Relaxed structures: P63/mmc Hf2S(10-12) on I-42d MgSiAs2(110)

2 cells of Hf2S(10-12) on 2 of MgSiAs2(110), with [1-210] along [1-11]; the film is strained by +1.0% and +0.1% in the plane and −0.3% along its normal. The learned potential PET-MAD placed the film on the substrate, for up to three pairs of terminations. DFT then relaxed up to 6 Å on each side of the interface, with the rest of the substrate held and the rest of the film rigid, and the same atoms of each slab alone.

The interface (44 As, 40 Hf, 22 Mg, 20 S and 22 Si atoms), relaxed in r2SCAN+rVV10:
148
Lattice="6.7728 0 0 -3.2633 13.1466 0 0 0 48" pbc="T T F"
As 2.392 0.627 6.861
As 0.76 7.2 6.861
As 5.247 4.167 7.295
As 3.615 10.74 7.295
Mg 2.841 3.062 7.647
Mg 1.21 9.635 7.647
Si -1.135 6.445 7.741
Si -2.767 13.018 7.741
As 5.782 0.911 9.19
As 4.151 7.484 9.19
Mg 3.322 0.008 9.279
Mg 1.69 6.581 9.279
Si -0.794 3.27 9.354
Si -2.426 9.843 9.354
As 1.436 4.006 9.587
As -0.196 10.579 9.587
As 4.841 3.976 11.315
As 3.209 10.549 11.315
Si 2.594 3.285 11.492
Mg 5.123 6.568 11.47
Si 0.962 9.859 11.492
Mg 3.491 13.141 11.47
As 2.433 0.935 11.602
As 0.802 7.508 11.602
As 1.613 4.227 13.405
As -0.019 10.8 13.405
Si 3.386 0 13.556
Mg -0.816 3.287 13.556
Si 1.755 6.573 13.556
Mg -2.447 9.86 13.556
As 5.63 0.703 13.706
As 3.998 7.276 13.706
As 2.243 0.703 15.492
As 0.611 7.276 15.492
Si 0 0 15.642
Mg 2.571 3.287 15.642
Si -1.632 6.573 15.642
Mg 0.939 9.86 15.642
As 4.999 4.227 15.793
As 3.367 10.8 15.793
As 5.815 0.94 17.578
As 4.183 7.513 17.578
Mg 3.386 0 17.728
Si -0.816 3.287 17.728
Mg 1.755 6.573 17.728
Si -2.447 9.86 17.728
As 1.427 3.99 17.879
As -0.204 10.563 17.879
As 4.814 3.99 19.664
As 3.182 10.563 19.664
Mg 0 0 19.815
Si 2.571 3.287 19.815
Mg -1.632 6.573 19.815
Si 0.939 9.86 19.815
As 2.429 0.94 19.965
As 0.797 7.513 19.965
As 1.613 4.227 21.75
As -0.019 10.8 21.75
Si 3.386 0 21.901
Mg -0.816 3.287 21.901
Si 1.755 6.573 21.901
Mg -2.447 9.86 21.901
As 5.63 0.703 22.051
As 3.998 7.276 22.051
As 2.204 0.822 23.736
As 0.597 7.274 23.823
Si 0.023 0.017 23.974
Mg 2.588 3.375 24.032
Si 5.143 6.531 23.955
Mg 0.964 9.866 23.967
As 3.358 10.821 24.131
As 5.059 4.191 24.231
As 4.15 7.476 25.826
Mg 3.366 0.176 25.907
As 5.896 0.915 25.961
Si -2.322 9.832 25.957
Mg 1.687 6.594 26.065
As -0.191 10.779 26.092
Si -0.655 3.356 26.188
As 1.621 3.969 26.396
Mg 5.076 6.469 28.038
Mg 0.592 1.488 28.075
As 0.596 7.813 28.067
As 3.898 10.152 28.243
As 3.368 1.171 28.295
Si 0.565 10.207 28.269
As 5.633 3.922 28.557
Si 2.483 3.466 28.659
Hf 2.236 12.149 29.004
Hf -1.14 11.97 29.13
Hf 2.311 8.759 29.832
Hf -1.15 8.851 29.912
Hf 5.415 1.77 30.474
Hf 2.158 1.715 30.745
Hf 0.524 4.315 30.707
Hf 3.881 4.425 30.73
S -1.149 6.395 30.788
S 2.202 6.375 30.779
S -2.857 12.92 30.805
S 0.586 12.852 30.871
Hf 0.583 10.455 31.708
Hf 3.932 10.514 31.761
Hf 0.547 7.458 32.427
Hf 3.913 7.469 32.395
Hf 0.44 0.459 33.276
Hf 3.837 0.477 33.301
Hf 5.549 3.026 33.343
S 0.488 5.006 33.324
S 3.877 5.016 33.333
Hf 2.168 3.032 33.438
S -1.119 11.597 33.382
S 2.246 11.592 33.388
Hf -1.144 9.148 34.306
Hf 2.242 9.147 34.32
Hf -1.187 6.167 35.006
Hf 2.2 6.167 35.006
Hf -1.129 12.306 35.867
Hf 2.257 12.306 35.867
Hf 0.468 1.702 36.041
Hf 3.854 1.702 36.041
S 2.176 3.713 35.963
S 5.562 3.713 35.963
S 0.552 10.291 35.952
S 3.938 10.291 35.952
Hf 0.528 7.833 36.919
Hf 3.914 7.833 36.919
Hf 0.494 4.871 37.677
Hf 3.88 4.871 37.677
Hf 0.55 11.014 38.445
Hf 3.936 11.014 38.445
S 0.448 2.391 38.536
S 3.834 2.391 38.536
S -1.154 8.989 38.529
S 2.232 8.989 38.529
Hf 2.138 0.429 38.656
Hf 5.525 0.429 38.656
Hf -1.171 6.57 39.623
Hf 2.216 6.57 39.623
Hf 2.14 3.456 40.116
Hf 5.526 3.456 40.116
Hf -1.154 9.753 40.975
Hf 2.233 9.753 40.975
Hf -2.835 12.313 41.13
Hf 0.551 12.313 41.13
S 2.125 1.083 41.244
S 5.511 1.083 41.244
S 0.531 7.768 41.19
S 3.917 7.768 41.19

The strained slab of P63/mmc Hf2S(10-12) alone (40 Hf and 20 S atoms), relaxed in r2SCAN+rVV10:
60
Lattice="6.7728 0 0 -3.2633 13.1466 0 0 0 25.6" pbc="T T F"
Hf -1.112 11.746 6.795
Hf 2.275 11.746 6.795
Hf -1.149 8.867 7.496
Hf 2.237 8.867 7.496
S -1.184 6.327 8.095
S 2.202 6.327 8.095
Hf 2.162 1.696 8.22
Hf 5.548 1.696 8.22
S -2.801 12.873 8.343
S 0.585 12.873 8.343
Hf 0.485 4.281 8.458
Hf 3.872 4.281 8.458
Hf 0.561 10.49 9.343
Hf 3.947 10.49 9.343
Hf 0.523 7.428 9.849
Hf 3.91 7.428 9.849
Hf 0.458 0.463 10.806
Hf 3.844 0.463 10.806
S 0.495 5.03 10.899
S 3.881 5.03 10.899
S -1.125 11.609 10.95
S 2.262 11.609 10.95
Hf 2.174 3.033 10.996
Hf 5.56 3.033 10.996
Hf -1.148 9.127 11.824
Hf 2.238 9.127 11.824
Hf -1.186 6.174 12.555
Hf 2.2 6.174 12.555
Hf -1.129 12.313 13.415
Hf 2.258 12.313 13.415
S 2.176 3.72 13.511
S 5.562 3.72 13.511
S 0.552 10.297 13.5
S 3.939 10.297 13.5
Hf 0.468 1.709 13.589
Hf 3.854 1.709 13.589
Hf 0.528 7.84 14.468
Hf 3.914 7.84 14.468
Hf 0.494 4.877 15.225
Hf 3.881 4.877 15.225
Hf 0.55 11.02 15.994
Hf 3.937 11.02 15.994
S 0.448 2.397 16.084
S 3.835 2.397 16.084
S -1.154 8.996 16.077
S 2.232 8.996 16.077
Hf 2.139 0.436 16.204
Hf 5.525 0.436 16.204
Hf -1.17 6.577 17.171
Hf 2.216 6.577 17.171
Hf 2.14 3.463 17.664
Hf 5.526 3.463 17.664
Hf -1.153 9.759 18.524
Hf 2.233 9.759 18.524
S 0.531 7.774 18.738
S 3.918 7.774 18.738
Hf -2.835 12.319 18.679
Hf 0.551 12.319 18.679
S 2.125 1.09 18.793
S 5.511 1.09 18.793

The interface (44 As, 40 Hf, 22 Mg, 20 S and 22 Si atoms), relaxed in r2SCAN+rVV10:
148
Lattice="6.7728 0 0 -3.2633 13.1466 0 0 0 48" pbc="T T F"
As 2.392 0.627 6.525
As 0.76 7.2 6.525
As 5.247 4.167 6.959
As 3.615 10.74 6.959
Mg 2.841 3.062 7.311
Mg 1.21 9.635 7.311
Si -1.135 6.445 7.404
Si -2.767 13.018 7.404
Mg 3.322 0.008 8.943
As 5.782 0.911 8.854
Mg 1.69 6.581 8.943
As 4.151 7.484 8.854
Si -0.794 3.27 9.018
Si -2.426 9.843 9.018
As 1.436 4.006 9.251
As -0.196 10.579 9.251
As 4.841 3.976 10.978
As 3.209 10.549 10.978
Mg 5.123 6.568 11.134
Mg 3.491 13.141 11.134
Si 2.594 3.285 11.156
Si 0.962 9.859 11.156
As 2.433 0.935 11.266
As 0.802 7.508 11.266
As 1.613 4.227 13.069
As -0.019 10.8 13.069
Si 3.386 0 13.22
Mg -0.816 3.287 13.22
Si 1.755 6.573 13.22
Mg -2.447 9.86 13.22
As 5.63 0.703 13.37
As 3.998 7.276 13.37
As 2.243 0.703 15.155
As 0.611 7.276 15.155
Si 0 0 15.306
Mg 2.571 3.287 15.306
Si -1.632 6.573 15.306
Mg 0.939 9.86 15.306
As 4.999 4.227 15.456
As 3.367 10.8 15.456
As 5.815 0.94 17.242
As 4.183 7.513 17.242
Mg 3.386 0 17.392
Si -0.816 3.287 17.392
Mg 1.755 6.573 17.392
Si -2.447 9.86 17.392
As 1.427 3.99 17.543
As -0.204 10.563 17.543
As 4.814 3.99 19.328
As 3.182 10.563 19.328
Mg 0 0 19.478
Si 2.571 3.287 19.478
Mg -1.632 6.573 19.478
Si 0.939 9.86 19.478
As 2.429 0.94 19.629
As 0.797 7.513 19.629
As 1.613 4.227 21.414
As -0.019 10.8 21.414
Si 3.386 0 21.565
Mg -0.816 3.287 21.565
Si 1.755 6.573 21.565
Mg -2.447 9.86 21.565
As 5.63 0.703 21.715
As 3.998 7.276 21.715
As 2.232 0.711 23.515
As 0.621 7.265 23.536
Mg 2.628 3.291 23.606
Mg 0.988 9.834 23.582
Si 3.507 13.129 23.632
Si 5.131 6.59 23.683
As 5.037 4.253 23.778
As 3.384 10.787 23.77
As 5.761 0.999 25.5
Si -0.707 3.327 25.664
As 4.259 7.466 25.715
Si -2.369 9.818 25.651
As -0.177 10.723 25.724
As 1.529 4.024 25.819
Mg 3.248 0.214 25.903
Mg 1.716 6.641 25.86
As 4.952 3.888 27.632
Si 0.921 9.876 27.591
As 3.366 10.659 27.562
Mg 6.464 0.311 27.844
Si 2.658 3.295 27.753
As 0.755 7.507 28.218
Mg 4.849 6.509 28.309
As 2.438 0.929 28.41
Hf -1.009 9.246 29.465
Hf 2.482 9.187 29.62
Hf 5.742 2.984 30.195
Hf 2.376 3.007 30.38
S 0.649 4.863 30.426
Hf 4.098 0.384 30.5
S 4.059 4.955 30.501
S -0.94 11.567 30.48
S 2.479 11.564 30.534
Hf 0.677 0.468 30.618
Hf 0.693 7.334 31.176
Hf 4.149 7.48 31.352
Hf 0.73 10.417 32.088
Hf 4.158 10.475 32.136
Hf 0.684 4.277 32.926
Hf 4.083 4.309 32.95
S -0.958 6.327 33.021
S 2.38 6.328 33.011
S 0.778 12.891 33.048
Hf 2.377 1.757 33.141
Hf 5.735 1.763 33.112
S -2.606 12.911 33.102
Hf -0.952 8.758 33.99
Hf 2.425 8.758 33.956
Hf -0.916 11.743 34.717
Hf 2.454 11.741 34.714
Hf -0.979 5.606 35.556
Hf 2.407 5.606 35.556
S 0.726 7.622 35.641
S 4.113 7.622 35.641
S 2.366 1.052 35.652
S 5.752 1.052 35.652
Hf 0.687 3.063 35.73
Hf 4.074 3.063 35.73
Hf 0.752 10.071 36.595
Hf 4.138 10.071 36.595
Hf -2.597 13.05 37.351
Hf 0.789 13.05 37.351
Hf 0.727 6.907 38.127
Hf 4.114 6.907 38.127
S 0.693 2.379 38.234
S 4.079 2.379 38.234
S -0.954 8.903 38.218
S 2.433 8.903 38.218
Hf -0.99 4.371 38.346
Hf 2.397 4.371 38.346
Hf -0.921 11.31 39.23
Hf 2.466 11.31 39.23
Hf 2.379 1.277 39.908
Hf 5.766 1.277 39.908
Hf -0.956 8.113 40.651
Hf 2.431 8.113 40.651
Hf 0.721 5.587 40.822
Hf 4.107 5.587 40.822
S 2.409 3.705 40.923
S 5.795 3.705 40.923
S 0.754 10.141 40.957
S 4.14 10.141 40.957
Hf -2.592 12.62 41.512
Hf 0.794 12.62 41.512

The strained slab of P63/mmc Hf2S(10-12) alone (40 Hf and 20 S atoms), relaxed in r2SCAN+rVV10:
60
Lattice="6.7728 0 0 -3.2633 13.1466 0 0 0 25.6" pbc="T T F"
Hf -0.97 9.178 6.866
Hf 2.427 9.178 6.865
S -0.928 11.662 7.44
S 2.458 11.663 7.44
S 0.682 4.983 7.512
S 4.069 4.982 7.511
Hf 2.371 3.074 7.593
Hf 5.758 3.074 7.593
Hf 0.663 0.54 7.791
Hf 4.049 0.54 7.791
Hf 4.101 7.447 8.514
Hf 0.715 7.451 8.514
Hf 0.748 10.538 9.199
Hf 4.134 10.538 9.2
Hf 0.69 4.314 10.078
Hf 4.076 4.313 10.078
S -0.989 6.322 10.201
S 2.397 6.322 10.201
S -2.608 12.94 10.229
S 0.778 12.939 10.229
Hf 2.363 1.79 10.335
Hf 5.749 1.79 10.335
Hf -0.964 8.796 11.091
Hf 2.423 8.796 11.091
Hf -0.927 11.761 11.858
Hf 2.459 11.761 11.858
Hf -0.985 5.622 12.713
Hf 2.402 5.622 12.713
S 2.36 1.068 12.809
S 5.747 1.068 12.809
S 0.721 7.637 12.798
S 4.107 7.637 12.798
Hf 0.682 3.079 12.887
Hf 4.068 3.079 12.887
Hf 0.746 10.087 13.753
Hf 4.133 10.087 13.753
Hf -2.603 13.066 14.508
Hf 0.784 13.066 14.508
Hf 0.722 6.923 15.285
Hf 4.108 6.923 15.285
S 0.687 2.395 15.391
S 4.073 2.395 15.391
S -0.959 8.919 15.376
S 2.427 8.919 15.376
Hf -0.996 4.387 15.503
Hf 2.391 4.387 15.503
Hf -0.926 11.326 16.388
Hf 2.46 11.326 16.388
Hf 2.373 1.293 17.066
Hf 5.76 1.293 17.066
Hf -0.961 8.128 17.809
Hf 2.425 8.128 17.809
Hf 0.715 5.603 17.979
Hf 4.101 5.603 17.979
S 2.403 3.721 18.08
S 5.789 3.721 18.08
S 0.748 10.157 18.115
S 4.134 10.157 18.115
Hf -2.598 12.636 18.67
Hf 0.788 12.636 18.67

The interface (44 As, 40 Hf, 22 Mg, 20 S and 22 Si atoms), relaxed in r2SCAN+rVV10:
148
Lattice="6.7728 0 0 -3.2633 13.1466 0 0 0 50.4" pbc="T T F"
As 2.392 0.627 7.679
As 0.76 7.2 7.679
As 5.247 4.167 8.113
As 3.615 10.74 8.113
Mg 2.841 3.062 8.465
Mg 1.21 9.635 8.465
Si -1.135 6.445 8.559
Si -2.767 13.018 8.559
As 5.782 0.911 10.008
As 4.151 7.484 10.008
Mg 3.322 0.008 10.097
Mg 1.69 6.581 10.097
Si -0.794 3.27 10.172
Si -2.426 9.843 10.172
As 1.436 4.006 10.405
As -0.196 10.579 10.405
As 4.841 3.976 12.132
As 3.209 10.549 12.132
Si 2.594 3.285 12.31
Mg 5.123 6.568 12.288
Si 0.962 9.859 12.31
Mg 3.491 13.141 12.288
As 2.433 0.935 12.42
As 0.802 7.508 12.42
As 1.613 4.227 14.223
As -0.019 10.8 14.223
Si 3.386 0 14.374
Mg -0.816 3.287 14.374
Si 1.755 6.573 14.374
Mg -2.447 9.86 14.374
As 5.63 0.703 14.524
As 3.998 7.276 14.524
As 2.243 0.703 16.31
As 0.611 7.276 16.31
Si 0 0 16.46
Mg 2.571 3.287 16.46
Si -1.632 6.573 16.46
Mg 0.939 9.86 16.46
As 4.999 4.227 16.61
As 3.367 10.8 16.61
As 5.815 0.94 18.396
As 4.183 7.513 18.396
Mg 3.386 0 18.546
Si -0.816 3.287 18.546
Mg 1.755 6.573 18.546
Si -2.447 9.86 18.546
As 1.427 3.99 18.697
As -0.204 10.563 18.697
As 4.814 3.99 20.482
As 3.182 10.563 20.482
Mg 0 0 20.633
Si 2.571 3.287 20.633
Mg -1.632 6.573 20.633
Si 0.939 9.86 20.633
As 2.429 0.94 20.783
As 0.797 7.513 20.783
As 1.613 4.227 22.568
As -0.019 10.8 22.568
Si 3.386 0 22.719
Mg -0.816 3.287 22.719
Si 1.755 6.573 22.719
Mg -2.447 9.86 22.719
As 5.63 0.703 22.869
As 3.998 7.276 22.869
As 2.234 0.691 24.61
Mg 2.668 3.263 24.722
As 0.642 7.276 24.678
Si -1.594 6.536 24.798
Si 3.505 13.096 24.778
Mg 0.696 9.918 24.921
As 3.136 10.762 24.853
As 5.099 4.181 25.098
As 6.018 0.852 26.811
Mg 1.938 6.483 26.818
As 4.327 7.503 26.772
Si 4.133 9.905 26.784
Mg 3.477 0.463 26.91
As -0.636 11.074 26.914
Si -0.52 3.201 26.972
As 1.704 3.873 27.033
Mg -0.96 6.306 28.605
Mg 0.837 0.061 28.731
As 2.513 2.224 28.68
As 1.041 8.105 28.676
As 3.118 10.581 28.827
Si -0.185 10.04 28.929
As -0.707 3.812 29.347
Si 3.937 3.48 30.138
S 4.634 6.547 30.828
Hf 2.853 8.367 30.833
Hf 1.355 11.153 30.809
S -0.416 12.934 30.812
Hf -2.005 10.974 30.864
S 3.012 13.066 30.856
S 1.276 6.306 30.971
Hf -0.374 8.365 31.026
Hf 5.982 2.341 31.756
Hf 2.695 2.18 31.859
Hf 2.989 5.192 32.379
Hf -0.443 5.295 32.495
S 4.458 1.154 33.443
S 2.907 7.709 33.41
Hf -0.47 12.272 33.372
Hf 2.903 12.286 33.352
S 1.032 1.117 33.457
S -0.474 7.713 33.507
Hf 1.225 9.719 33.527
Hf -2.195 9.704 33.553
Hf 1.166 3.561 34.364
Hf 4.546 3.583 34.407
Hf 1.223 6.55 35.091
Hf 4.567 6.564 35.094
Hf 1.131 0.417 35.962
Hf 4.518 0.417 35.962
S -0.55 2.432 36.047
S 2.837 2.432 36.047
S -2.173 9.009 36.058
S 1.213 9.009 36.058
Hf -0.465 11.02 36.136
Hf 2.921 11.02 36.136
Hf -0.524 4.881 37.002
Hf 2.863 4.881 37.002
Hf -0.487 7.851 37.749
Hf 2.9 7.851 37.749
Hf 2.837 1.727 38.548
Hf 6.224 1.727 38.548
S 1.157 3.727 38.636
S 4.544 3.727 38.636
S -0.46 10.341 38.621
S 2.926 10.341 38.621
Hf -2.143 12.329 38.754
Hf 1.243 12.329 38.754
Hf 1.19 6.122 39.655
Hf 4.576 6.122 39.655
Hf -2.163 9.213 40.261
Hf 1.224 9.213 40.261
Hf 1.158 2.958 41.082
Hf 4.544 2.958 41.082
Hf 2.834 0.45 41.233
Hf 6.22 0.45 41.233
S -2.13 11.613 41.318
S 1.257 11.613 41.318
S -0.52 4.973 41.397
S 2.867 4.973 41.397
Hf -0.484 7.494 41.963
Hf 2.902 7.494 41.963
Hf -0.441 10.276 42.747
Hf 2.945 10.276 42.747

The strained slab of P63/mmc Hf2S(10-12) alone (40 Hf and 20 S atoms), relaxed in r2SCAN+rVV10:
60
Lattice="6.7728 0 0 -3.2633 13.1466 0 0 0 25.6" pbc="T T F"
S 1.236 6.504 6.774
S 4.622 6.503 6.774
S -0.435 12.975 6.763
S 2.951 12.975 6.763
Hf -2.132 11.047 6.918
Hf 1.254 11.046 6.917
Hf -0.448 8.473 7.068
Hf 2.938 8.473 7.068
Hf 2.831 2.159 7.92
Hf 6.231 2.159 7.92
Hf -0.471 5.297 8.411
Hf 2.914 5.297 8.411
Hf -0.43 12.306 9.36
Hf 2.956 12.306 9.36
S 1.147 1.151 9.515
S 4.534 1.152 9.51
S -0.455 7.708 9.511
S 2.932 7.708 9.511
Hf -2.135 9.738 9.625
Hf 1.251 9.738 9.625
Hf 1.188 3.601 10.398
Hf 4.575 3.601 10.396
Hf 1.228 6.567 11.138
Hf 4.614 6.567 11.138
Hf 1.167 0.422 12.004
Hf 4.553 0.422 12.004
S -0.514 2.437 12.089
S 2.872 2.437 12.089
S -2.138 9.014 12.1
S 1.248 9.014 12.1
Hf -0.43 11.025 12.178
Hf 2.956 11.025 12.178
Hf -0.489 4.886 13.044
Hf 2.898 4.886 13.044
Hf -0.452 7.856 13.791
Hf 2.935 7.856 13.791
Hf 2.872 1.732 14.59
Hf 6.259 1.732 14.59
S 1.193 3.732 14.678
S 4.579 3.732 14.678
S -0.425 10.346 14.663
S 2.961 10.346 14.663
Hf -2.108 12.334 14.796
Hf 1.278 12.334 14.796
Hf 1.225 6.127 15.697
Hf 4.611 6.127 15.697
Hf -2.128 9.218 16.302
Hf 1.259 9.218 16.302
Hf 1.193 2.963 17.124
Hf 4.58 2.963 17.124
Hf 2.869 0.455 17.275
Hf 6.255 0.455 17.275
S -0.485 4.978 17.439
S 2.902 4.978 17.439
S -2.095 11.618 17.36
S 1.292 11.618 17.36
Hf -0.449 7.499 18.005
Hf 2.937 7.499 18.005
Hf -0.406 10.281 18.789
Hf 2.98 10.281 18.789
